Relaxed structures from a DFT study of a vacancy of C next to a vacancy of C in SiC (P63mc)

They can include metastable forms and reference structures, such as a clean host or a free molecule. Learned potentials proposed many of the starting structures, and made any amorphous part.

A periodic cell (C198Si200), relaxed in HSE06:
398
Lattice="15.3638 0 0 -7.6819 13.3055 0 0 0 20.1123" pbc="T T T"
Si 4.59 2.64 0.001
Si 1.526 2.662 0.002
Si 13.816 2.667 -0.001
Si -0.006 5.323 0
Si -1.549 7.98 0.002
Si 10.741 7.971 0
Si -3.131 10.626 0.031
Si -0.022 10.637 0.007
Si 3.07 10.644 0.001
Si 9.058 10.612 0.028
Si 6.144 10.673 0.001
Si -4.652 13.277 0.02
Si -1.563 13.286 0.01
Si 1.524 13.294 0.001
C 12.284 0.013 1.88
C -0.031 0.088 1.881
C 4.598 2.647 1.887
C 7.672 2.636 1.883
C -1.551 2.69 1.885
C 1.536 2.681 1.889
C 10.745 2.657 1.882
C 0.002 5.332 1.886
C 3.085 5.333 1.882
C 6.155 5.296 1.869
C 9.204 5.294 1.871
C 12.288 5.316 1.884
C 10.738 7.944 1.881
C -1.546 7.982 1.889
C 1.555 7.988 1.883
C 4.671 7.996 1.866
C -3.154 10.617 1.916
C -0.011 10.636 1.891
C 3.116 10.639 1.885
C 6.262 10.689 1.856
C -4.653 13.276 1.905
C -1.564 13.283 1.896
C 1.529 13.292 1.886
Si 8.305 10.296 2.312
Si -0.015 1.819 2.516
Si 3.053 1.763 2.525
Si 6.132 1.753 2.518
Si 9.216 1.759 2.514
Si 12.291 1.782 2.513
Si -1.538 4.447 2.516
Si 1.542 4.45 2.516
Si 4.602 4.424 2.515
Si 7.681 4.4 2.511
Si 10.762 4.424 2.515
Si 6.156 7.048 2.489
Si 9.244 7.037 2.508
Si -3.076 7.078 2.52
Si 0.007 7.104 2.517
Si 3.1 7.105 2.513
Si -1.57 9.755 2.526
Si 1.558 9.763 2.514
Si 4.725 9.786 2.499
Si -3.115 12.394 2.534
Si -0.012 12.41 2.518
Si 3.083 12.418 2.51
Si 6.162 12.446 2.499
Si -4.72 9.696 2.625
Si -6.237 12.46 2.589
C 7.776 9.815 4.328
C 0.004 1.8 4.411
C 3.082 1.793 4.414
C 6.148 1.774 4.409
C 9.223 1.774 4.405
C 12.297 1.785 4.405
C -1.53 4.448 4.408
C 4.625 4.45 4.402
C 7.691 4.43 4.398
C 10.759 4.439 4.403
C 1.549 4.452 4.407
C -3.064 7.096 4.409
C 0.014 7.106 4.407
C 3.099 7.111 4.399
C 6.194 7.119 4.364
C 9.225 7.101 4.379
C -1.521 9.761 4.415
C 1.561 9.765 4.404
C 4.658 9.775 4.387
C -3.074 12.42 4.425
C 0.005 12.42 4.409
C 3.086 12.425 4.402
C 6.165 12.446 4.395
C -4.564 9.746 4.493
C -6.13 12.477 4.477
Si 0.007 0.03 5.049
Si 6.148 -0.001 5.033
Si 9.228 -0.001 5.026
Si 12.307 0.008 5.021
Si -1.532 2.674 5.031
Si 1.543 2.676 5.032
Si 4.619 2.672 5.03
Si 7.687 2.656 5.027
Si 10.759 2.663 5.027
Si -3.067 5.326 5.032
Si 0.009 5.333 5.029
Si 3.087 5.336 5.026
Si 6.168 5.334 5.014
Si 9.221 5.321 5.021
Si -4.588 7.985 5.049
Si -1.527 7.989 5.03
Si 1.554 7.993 5.023
Si 4.64 8.008 5.003
Si 7.723 8.057 4.969
Si 0.018 10.647 5.027
Si 3.107 10.651 5.013
Si 6.217 10.663 4.975
Si 3.085 0.027 5.057
Si -3.048 10.646 5.057
Si -6.111 10.675 5.054
C 0.003 0.019 6.932
C 3.091 0.017 6.939
C 6.156 0.006 6.92
C 9.227 0.003 6.912
C 12.301 0.009 6.91
C -1.532 2.671 6.917
C 1.545 2.673 6.918
C 4.62 2.673 6.915
C 7.689 2.666 6.911
C 10.76 2.667 6.912
C -3.068 5.326 6.917
C 0.008 5.33 6.914
C 3.084 5.333 6.91
C 6.159 5.338 6.899
C 9.225 5.33 6.905
C -4.603 7.977 6.928
C -1.528 7.988 6.916
C 1.55 7.989 6.909
C 4.632 7.992 6.892
C 7.7 8.005 6.878
C 0.014 10.649 6.915
C 3.093 10.649 6.902
C -6.124 10.664 6.939
C -3.053 10.655 6.938
C 6.173 10.657 6.887
Si 7.691 0.891 7.543
Si 10.763 0.89 7.539
Si 13.832 0.897 7.549
Si 0.006 3.556 7.545
Si 3.082 3.558 7.543
Si 6.155 3.56 7.537
Si 9.223 3.554 7.538
Si 12.296 3.553 7.544
Si -1.53 6.214 7.544
Si 1.546 6.217 7.54
Si 4.621 6.221 7.531
Si 7.693 6.232 7.523
Si 10.761 6.21 7.549
Si -3.064 8.876 7.549
Si 0.011 8.875 7.541
Si 3.09 8.877 7.53
Si 6.166 8.888 7.52
Si 9.228 8.884 7.541
Si 1.552 11.534 7.537
Si 4.632 11.536 7.525
Si 7.696 11.544 7.545
Si 1.545 0.898 7.552
Si 4.623 0.898 7.554
Si -4.591 11.545 7.56
Si -1.52 11.538 7.554
C 1.542 0.895 9.442
C 4.619 0.895 9.444
C 7.688 0.891 9.435
C 10.759 0.891 9.432
C 13.83 0.894 9.439
C 0.004 3.553 9.436
C 3.079 3.555 9.435
C 6.151 3.556 9.43
C 9.221 3.553 9.431
C 12.293 3.552 9.435
C -1.533 6.213 9.436
C 1.542 6.214 9.432
C 4.616 6.216 9.425
C 7.688 6.219 9.421
C 10.758 6.21 9.438
C -3.068 8.873 9.44
C 0.006 8.874 9.434
C 3.081 8.873 9.424
C 6.154 8.877 9.419
C 9.224 8.875 9.434
C -4.599 11.539 9.448
C -1.526 11.537 9.444
C 1.545 11.534 9.431
C 4.618 11.535 9.424
C 7.688 11.539 9.437
Si 6.152 5.33 10.047
Si 4.618 7.989 10.045
Si 7.686 7.99 10.049
Si 3.082 10.648 10.047
Si 6.152 10.649 10.049
Si 0.004 0.006 10.057
Si 3.079 0.007 10.063
Si 6.152 0.005 10.062
Si 9.223 0.002 10.054
Si 12.295 0.003 10.052
Si -1.534 2.666 10.057
Si 1.541 2.668 10.058
Si 4.615 2.668 10.058
Si 7.685 2.665 10.053
Si 10.757 2.664 10.053
Si -3.07 5.325 10.057
Si 0.004 5.327 10.055
Si 3.079 5.328 10.052
Si 9.22 5.327 10.051
Si -4.606 7.986 10.056
Si -1.531 7.987 10.057
Si 1.544 7.988 10.052
Si -3.065 10.649 10.062
Si 0.008 10.647 10.058
Si -6.14 10.651 10.056
C 0 0.003 11.943
C 3.074 0.003 11.948
C 6.146 0.001 11.948
C 9.217 0 11.941
C 12.29 0.001 11.939
C -1.537 2.665 11.941
C 1.538 2.665 11.943
C 4.61 2.663 11.944
C 7.681 2.662 11.941
C 10.753 2.662 11.94
C -3.073 5.324 11.942
C 0.001 5.325 11.942
C 3.075 5.325 11.94
C 6.146 5.324 11.936
C 9.216 5.323 11.939
C -4.609 7.984 11.942
C -1.535 7.986 11.944
C 1.538 7.986 11.94
C 4.611 7.985 11.934
C 7.681 7.984 11.937
C -6.145 10.646 11.942
C -3.072 10.646 11.947
C 0.001 10.645 11.945
C 3.073 10.645 11.936
C 6.145 10.645 11.937
Si -0.001 1.778 12.568
Si 3.072 1.775 12.574
Si 6.144 1.774 12.573
Si 9.217 1.774 12.569
Si 12.29 1.775 12.567
Si -1.536 4.438 12.57
Si 1.537 4.438 12.57
Si 4.609 4.436 12.569
Si 7.68 4.435 12.567
Si 10.753 4.436 12.567
Si -3.073 7.098 12.57
Si 0.001 7.099 12.57
Si 3.074 7.099 12.567
Si 6.144 7.097 12.564
Si 9.217 7.097 12.566
Si -4.61 9.758 12.571
Si -1.537 9.759 12.576
Si 1.536 9.759 12.57
Si 4.608 9.758 12.563
Si 7.681 9.758 12.565
Si -6.146 12.419 12.571
Si -3.074 12.419 12.577
Si -0.001 12.418 12.574
Si 3.072 12.418 12.568
Si 6.144 12.419 12.566
C -0.005 1.778 14.456
C 3.066 1.769 14.468
C 6.139 1.769 14.466
C 9.213 1.771 14.461
C 12.287 1.773 14.459
C -1.54 4.436 14.461
C 1.533 4.435 14.462
C 4.604 4.431 14.462
C 7.677 4.431 14.46
C 10.75 4.433 14.46
C -3.077 7.095 14.462
C -0.004 7.097 14.463
C 3.069 7.096 14.461
C 6.138 7.091 14.457
C 9.213 7.092 14.459
C -4.616 9.754 14.463
C -1.545 9.757 14.469
C 1.529 9.757 14.463
C 4.6 9.754 14.455
C 7.674 9.753 14.457
C -6.152 12.415 14.463
C -3.08 12.415 14.47
C -0.007 12.416 14.466
C 3.067 12.416 14.46
C 6.139 12.416 14.458
Si 15.357 0.004 15.074
Si 1.53 2.66 15.084
Si 4.602 2.655 15.086
Si 7.676 2.655 15.082
Si 10.75 2.658 15.08
Si 13.823 2.662 15.08
Si -0.004 5.322 15.083
Si 3.068 5.321 15.082
Si 6.139 5.317 15.078
Si 9.213 5.318 15.078
Si 12.287 5.321 15.081
Si -1.542 7.983 15.086
Si 1.531 7.983 15.083
Si 4.605 7.982 15.079
Si 7.674 7.978 15.072
Si 10.75 7.98 15.08
Si -3.085 10.642 15.094
Si -0.009 10.643 15.089
Si 3.065 10.643 15.081
Si 6.135 10.64 15.073
Si 9.21 10.639 15.082
Si -4.619 13.298 15.093
Si -1.545 13.3 15.09
Si 1.53 13.302 15.084
Si 4.603 13.304 15.08
C 15.352 0.009 16.951
C 4.597 2.649 16.973
C 1.527 2.66 16.97
C 7.672 2.65 16.969
C 10.747 2.656 16.966
C 13.819 2.662 16.966
C -0.007 5.321 16.97
C 3.066 5.318 16.968
C 6.136 5.31 16.968
C 9.21 5.313 16.968
C 12.283 5.319 16.968
C -1.547 7.98 16.974
C 1.529 7.981 16.97
C 4.604 7.98 16.971
C 7.668 7.97 16.96
C 10.746 7.975 16.966
C -3.097 10.639 16.985
C -0.016 10.641 16.977
C 3.061 10.641 16.967
C 6.128 10.636 16.956
C 9.195 10.631 16.968
C -4.627 13.29 16.983
C -1.552 13.295 16.978
C 1.526 13.299 16.971
C 4.6 13.303 16.964
Si 1.523 0.884 17.6
Si 4.59 0.872 17.609
Si 7.668 0.874 17.602
Si 10.745 0.881 17.596
Si 13.817 0.888 17.594
Si -0.009 3.547 17.598
Si 3.063 3.543 17.599
Si 6.134 3.532 17.595
Si 9.209 3.536 17.593
Si 12.282 3.545 17.595
Si -1.544 6.206 17.599
Si 1.529 6.207 17.597
Si 4.601 6.203 17.593
Si 7.672 6.196 17.582
Si 10.747 6.203 17.595
Si -3.086 8.865 17.605
Si -0.01 8.866 17.602
Si 3.065 8.869 17.596
Si 6.143 8.868 17.588
Si 9.203 8.853 17.584
Si -4.646 11.513 17.627
Si -1.559 11.521 17.614
Si 1.524 11.525 17.602
Si 4.597 11.529 17.594
Si 7.657 11.542 17.569
C 7.624 11.568 19.423
C 1.52 0.89 19.491
C 4.578 0.862 19.503
C 7.662 0.868 19.494
C 10.74 0.88 19.487
C 13.809 0.898 19.484
C 3.065 3.545 19.491
C 6.131 3.524 19.487
C 9.205 3.53 19.485
C 12.278 3.547 19.487
C -0.009 3.551 19.491
C -1.545 6.206 19.492
C 1.532 6.208 19.49
C 4.607 6.204 19.486
C 7.668 6.178 19.49
C 10.743 6.198 19.488
C 9.194 8.829 19.481
C -3.093 8.859 19.498
C -0.01 8.863 19.494
C 3.073 8.867 19.488
C 6.15 8.87 19.508
C -4.686 11.493 19.54
C -1.576 11.511 19.509
C 1.52 11.52 19.495
C 4.592 11.53 19.481
Si 7.672 7.943 20.046
Si 12.281 0 20.108
Si 15.344 0.015 20.11
Si 7.669 2.64 20.11
Si 10.747 2.651 20.108
Si 3.068 5.319 20.108
Si 6.128 5.292 20.097
Si 9.217 5.297 20.098
Si 12.284 5.316 20.11
Si 1.534 7.982 20.109
Si 4.609 7.98 20.099

A periodic cell (C198Si200, charge +2), relaxed in DD-r2SCAN (15.1% exact exchange):
398
Lattice="15.3472 0 0 -7.6736 13.291 0 0 0 20.0951" pbc="T T T"
Si 7.673 7.991 0.004
Si -6.145 10.676 -0.001
Si 6.144 10.676 -0.001
C 1.523 2.566 1.842
C 13.824 2.566 1.842
C 3.042 0 1.871
C 12.305 0 1.871
C 4.601 2.648 1.882
C 10.745 2.648 1.882
C 7.673 2.653 1.884
C 0 5.281 1.874
C 3.052 5.28 1.883
C 6.137 5.314 1.886
C 9.21 5.314 1.886
C 12.294 5.28 1.883
C -1.532 7.959 1.882
C 1.531 7.959 1.882
C 4.606 7.974 1.887
C 7.673 7.983 1.893
C 10.74 7.974 1.887
C -3.071 10.626 1.884
C 0 10.624 1.883
C 3.071 10.626 1.884
C 6.163 10.67 1.9
C 9.184 10.67 1.9
C -1.54 13.287 1.881
C 1.54 13.287 1.881
Si 0 1.378 1.964
Si 3.069 1.762 2.498
Si 6.139 1.768 2.509
Si 9.207 1.768 2.509
Si 12.278 1.762 2.498
Si -1.505 4.361 2.492
Si 1.505 4.361 2.492
Si 4.602 4.42 2.507
Si 7.673 4.426 2.511
Si 10.744 4.42 2.507
Si -3.06 7.069 2.509
Si 0 7.063 2.507
Si 3.059 7.069 2.509
Si 6.14 7.084 2.516
Si 9.207 7.084 2.516
Si -4.596 9.745 2.524
Si -1.531 9.732 2.511
Si 1.531 9.732 2.511
Si 4.595 9.745 2.524
Si 7.673 9.743 2.534
Si -3.062 12.387 2.515
Si 0 12.392 2.512
Si 3.062 12.387 2.515
Si -6.067 12.383 2.616
Si 6.066 12.383 2.616
C 3.047 1.749 4.397
C 12.3 1.749 4.397
C 6.133 1.762 4.4
C 9.213 1.762 4.4
C -1.509 4.378 4.392
C 1.508 4.378 4.392
C 4.601 4.418 4.4
C 7.673 4.423 4.402
C 10.745 4.418 4.4
C -3.063 7.069 4.4
C 0 7.065 4.399
C 3.062 7.069 4.4
C 6.138 7.082 4.405
C 9.208 7.082 4.405
C -4.607 9.746 4.41
C -1.535 9.734 4.402
C 1.535 9.734 4.402
C 4.607 9.746 4.41
C 7.673 9.745 4.419
C -3.072 12.397 4.404
C 0 12.396 4.401
C 3.071 12.397 4.404
C -6.14 12.418 4.456
C 6.139 12.418 4.456
Si 4.61 2.658 5.032
Si 7.673 2.655 5.027
Si 10.737 2.658 5.032
Si 0 5.303 5.029
Si 3.073 5.297 5.026
Si 6.14 5.309 5.026
Si 9.207 5.309 5.026
Si 12.274 5.297 5.026
Si -1.532 7.961 5.026
Si 1.531 7.961 5.026
Si 4.604 7.959 5.03
Si 7.673 7.96 5.034
Si 10.743 7.959 5.03
Si -3.065 10.622 5.033
Si 0 10.622 5.027
Si 3.064 10.622 5.033
Si -1.531 13.283 5.028
Si 1.53 13.283 5.028
Si 0 0.012 5.085
Si 1.586 2.66 5.085
Si 13.76 2.66 5.085
Si 6.143 10.609 5.062
Si 9.203 10.609 5.062
Si -4.581 13.284 5.057
Si 4.58 13.284 5.057
C 0 0.001 6.937
C 1.527 2.642 6.927
C 4.601 2.65 6.908
C 10.745 2.65 6.908
C 13.819 2.642 6.927
C 7.673 2.651 6.907
C 0 5.304 6.906
C 3.065 5.304 6.904
C 6.137 5.309 6.907
C 9.209 5.309 6.907
C 12.282 5.304 6.904
C -1.534 7.966 6.906
C 1.533 7.966 6.906
C 4.602 7.967 6.909
C 7.673 7.967 6.913
C 10.744 7.967 6.909
C -3.069 10.626 6.911
C 0 10.625 6.907
C 3.068 10.626 6.911
C 6.139 10.625 6.926
C 9.208 10.625 6.926
C -4.601 13.285 6.924
C -1.535 13.284 6.908
C 1.534 13.284 6.908
C 4.601 13.285 6.924
Si 4.612 0.88 7.549
Si 7.673 0.88 7.54
Si 10.734 0.88 7.549
Si 3.081 3.543 7.549
Si 6.142 3.54 7.541
Si 9.205 3.54 7.541
Si 12.266 3.543 7.549
Si -1.535 6.198 7.54
Si 1.534 6.198 7.54
Si 4.604 6.195 7.54
Si 7.673 6.194 7.542
Si 10.742 6.195 7.54
Si 6.138 8.846 7.55
Si 9.209 8.846 7.55
Si -3.067 8.852 7.541
Si 0 8.854 7.54
Si 3.067 8.852 7.541
Si -1.532 11.511 7.542
Si 1.532 11.511 7.542
Si 1.543 0.872 7.569
Si 13.804 0.872 7.569
Si 0 3.547 7.558
Si -4.598 11.508 7.552
Si 4.597 11.508 7.552
Si 7.673 11.502 7.558
C 1.536 0.881 9.44
C 4.606 0.883 9.431
C 7.673 0.883 9.425
C 10.741 0.883 9.431
C 13.81 0.881 9.44
C 0 3.54 9.432
C 3.069 3.54 9.428
C 6.139 3.541 9.426
C 9.208 3.541 9.426
C 12.277 3.54 9.428
C -1.535 6.198 9.425
C 1.534 6.198 9.425
C 4.603 6.198 9.425
C 7.673 6.198 9.428
C 10.743 6.198 9.425
C -3.069 8.856 9.427
C 0 8.856 9.426
C 3.069 8.856 9.427
C 6.138 8.855 9.432
C 9.208 8.855 9.432
C -4.603 11.514 9.433
C -1.535 11.515 9.428
C 1.534 11.515 9.428
C 4.603 11.514 9.433
C 7.673 11.515 9.436
Si 1.536 2.656 10.057
Si 4.608 2.655 10.053
Si 7.673 2.655 10.05
Si 10.739 2.655 10.053
Si 13.81 2.656 10.057
Si -3.07 5.316 10.051
Si 0 5.317 10.052
Si 3.07 5.316 10.051
Si 6.139 5.313 10.051
Si 9.208 5.313 10.051
Si -4.603 7.97 10.053
Si -1.534 7.972 10.05
Si 1.534 7.972 10.05
Si 4.603 7.97 10.053
Si 7.673 7.969 10.056
Si -3.067 10.627 10.053
Si 0 10.628 10.051
Si 3.066 10.627 10.053
Si 6.136 10.626 10.056
Si 9.21 10.626 10.056
Si -4.599 13.285 10.057
Si -1.532 13.287 10.051
Si 1.531 13.287 10.051
Si 4.599 13.285 10.057
Si 7.673 13.285 10.061
C 0 -0.001 11.934
C 6.14 -0.001 11.93
C 9.206 -0.001 11.93
C -1.536 2.66 11.931
C 1.536 2.66 11.931
C 4.606 2.659 11.93
C 7.673 2.658 11.931
C 10.741 2.659 11.93
C -3.071 5.317 11.93
C 0 5.318 11.928
C 3.071 5.317 11.93
C 6.139 5.317 11.932
C 9.208 5.317 11.932
C -4.605 7.974 11.934
C -1.535 7.973 11.931
C 1.535 7.973 11.931
C 4.604 7.974 11.934
C 7.673 7.974 11.936
C -6.139 10.631 11.934
C -3.069 10.63 11.932
C 0 10.631 11.932
C 3.069 10.63 11.932
C 6.139 10.631 11.934
C -4.602 13.289 11.933
C 4.601 13.289 11.933
Si 0 1.774 12.556
Si 3.072 1.773 12.557
Si 6.14 1.771 12.559
Si 9.206 1.771 12.559
Si 12.274 1.773 12.557
Si -1.536 4.435 12.556
Si 1.535 4.435 12.556
Si 4.605 4.432 12.56
Si 7.673 4.431 12.561
Si 10.741 4.432 12.56
Si -3.071 7.09 12.561
Si 0 7.09 12.56
Si 3.07 7.09 12.561
Si 6.139 7.089 12.564
Si 9.208 7.089 12.564
Si -4.604 9.746 12.564
Si -1.534 9.745 12.561
Si 1.534 9.745 12.561
Si 4.604 9.746 12.564
Si 7.673 9.746 12.565
Si -6.137 12.403 12.559
Si -3.065 12.402 12.558
Si 0 12.403 12.56
Si 3.065 12.402 12.558
Si 6.137 12.403 12.559
C 0 1.78 14.439
C 3.072 1.776 14.442
C 6.14 1.773 14.448
C 9.207 1.773 14.448
C 12.275 1.776 14.442
C -1.537 4.44 14.441
C 1.536 4.44 14.441
C 4.605 4.434 14.449
C 10.741 4.434 14.449
C 0 7.093 14.448
C -1.535 9.748 14.45
C 1.534 9.748 14.45
C -6.138 12.408 14.444
C -3.064 12.404 14.442
C 0 12.405 14.449
C 3.063 12.404 14.442
C 6.137 12.408 14.444
C 7.673 4.433 14.451
C -3.072 7.095 14.45
C 3.072 7.095 14.45
C 6.14 7.092 14.454
C 9.207 7.092 14.454
C -4.607 9.751 14.455
C 4.606 9.751 14.455
C 7.673 9.751 14.455
Si -1.537 2.669 15.049
Si 1.537 2.669 15.049
Si 0 0.006 15.051
Si 3.078 0 15.051
Si 6.141 0.001 15.066
Si 9.206 0.001 15.066
Si 12.269 0 15.051
Si 4.607 2.661 15.064
Si 7.673 2.661 15.069
Si 10.74 2.661 15.064
Si -3.072 5.323 15.065
Si 0 5.323 15.062
Si 3.072 5.323 15.065
Si 6.14 5.32 15.072
Si 9.207 5.32 15.072
Si -4.607 7.98 15.074
Si -1.536 7.978 15.069
Si 1.535 7.978 15.069
Si 4.606 7.98 15.074
Si 7.673 7.979 15.075
Si -6.142 10.64 15.073
Si -3.068 10.635 15.068
Si 0 10.634 15.069
Si 3.068 10.635 15.068
Si 6.141 10.64 15.073
C 0 0.02 16.931
C 3.083 -0.001 16.927
C 12.264 -0.001 16.927
C -1.541 2.676 16.926
C 1.54 2.676 16.926
C 4.608 2.663 16.949
C 10.739 2.663 16.949
C -3.074 5.327 16.95
C 0 5.323 16.948
C 3.073 5.327 16.95
C 6.141 0.002 16.953
C 9.206 0.002 16.953
C 7.673 2.662 16.955
C 6.14 5.323 16.958
C 9.207 5.323 16.958
C -4.609 7.985 16.961
C -1.536 7.978 16.955
C 1.535 7.978 16.955
C 4.609 7.985 16.961
C 7.673 7.985 16.964
C -6.145 10.649 16.965
C -3.069 10.636 16.955
C 0 10.635 16.955
C 3.068 10.636 16.955
C 6.145 10.649 16.965
Si 1.556 0.902 17.517
Si 13.79 0.902 17.517
Si 4.608 0.89 17.57
Si 7.673 0.889 17.579
Si 10.739 0.89 17.57
Si 0 3.549 17.556
Si 6.141 3.55 17.58
Si 9.206 3.55 17.58
Si 3.076 3.555 17.563
Si 12.27 3.555 17.563
Si -1.536 6.206 17.576
Si 1.535 6.206 17.576
Si 4.607 6.212 17.582
Si 7.673 6.211 17.585
Si 10.74 6.212 17.582
Si -3.07 8.865 17.581
Si 0 8.863 17.58
Si 3.069 8.865 17.581
Si 6.142 8.876 17.589
Si 9.205 8.876 17.589
Si -4.601 11.526 17.572
Si -1.534 11.521 17.579
Si 1.533 11.521 17.579
Si 4.601 11.526 17.572
Si 7.673 11.554 17.586
C 1.59 0.919 19.375
C 13.757 0.919 19.375
C 4.609 0.889 19.47
C 7.673 0.888 19.473
C 10.738 0.889 19.47
C 0 3.537 19.452
C 6.141 3.55 19.474
C 9.206 3.55 19.474
C 3.085 3.561 19.456
C 12.262 3.561 19.456
C -1.535 6.2 19.47
C 1.534 6.2 19.47
C 4.607 6.215 19.478
C 7.673 6.216 19.48
C 10.739 6.215 19.478
C -3.069 8.864 19.475
C 0 8.86 19.473
C 3.069 8.864 19.475
C 6.145 8.893 19.488
C 9.202 8.893 19.488
C -4.601 11.527 19.471
C -1.534 11.519 19.473
C 1.534 11.519 19.473
C 4.6 11.527 19.471
C 7.673 11.606 19.517
Si 0 0.177 19.982
Si 1.558 2.663 20.035
Si 13.788 2.663 20.035
Si 3.07 0.006 20.056
Si 6.141 -0.001 20.085
Si 9.206 -0.001 20.085
Si 12.277 0.006 20.056
Si 4.608 2.662 20.084
Si 7.673 2.66 20.09
Si 10.739 2.662 20.084
Si -3.072 5.321 20.086
Si 0 5.308 20.077
Si 3.071 5.321 20.086
Si 6.14 5.323 20.093
Si 9.207 5.323 20.093
Si -4.608 7.988 20.092
Si -1.534 7.972 20.088
Si 1.533 7.972 20.088
Si 4.607 7.988 20.092
Si -3.067 10.634 20.087
Si 0 10.63 20.089
Si 3.066 10.634 20.087
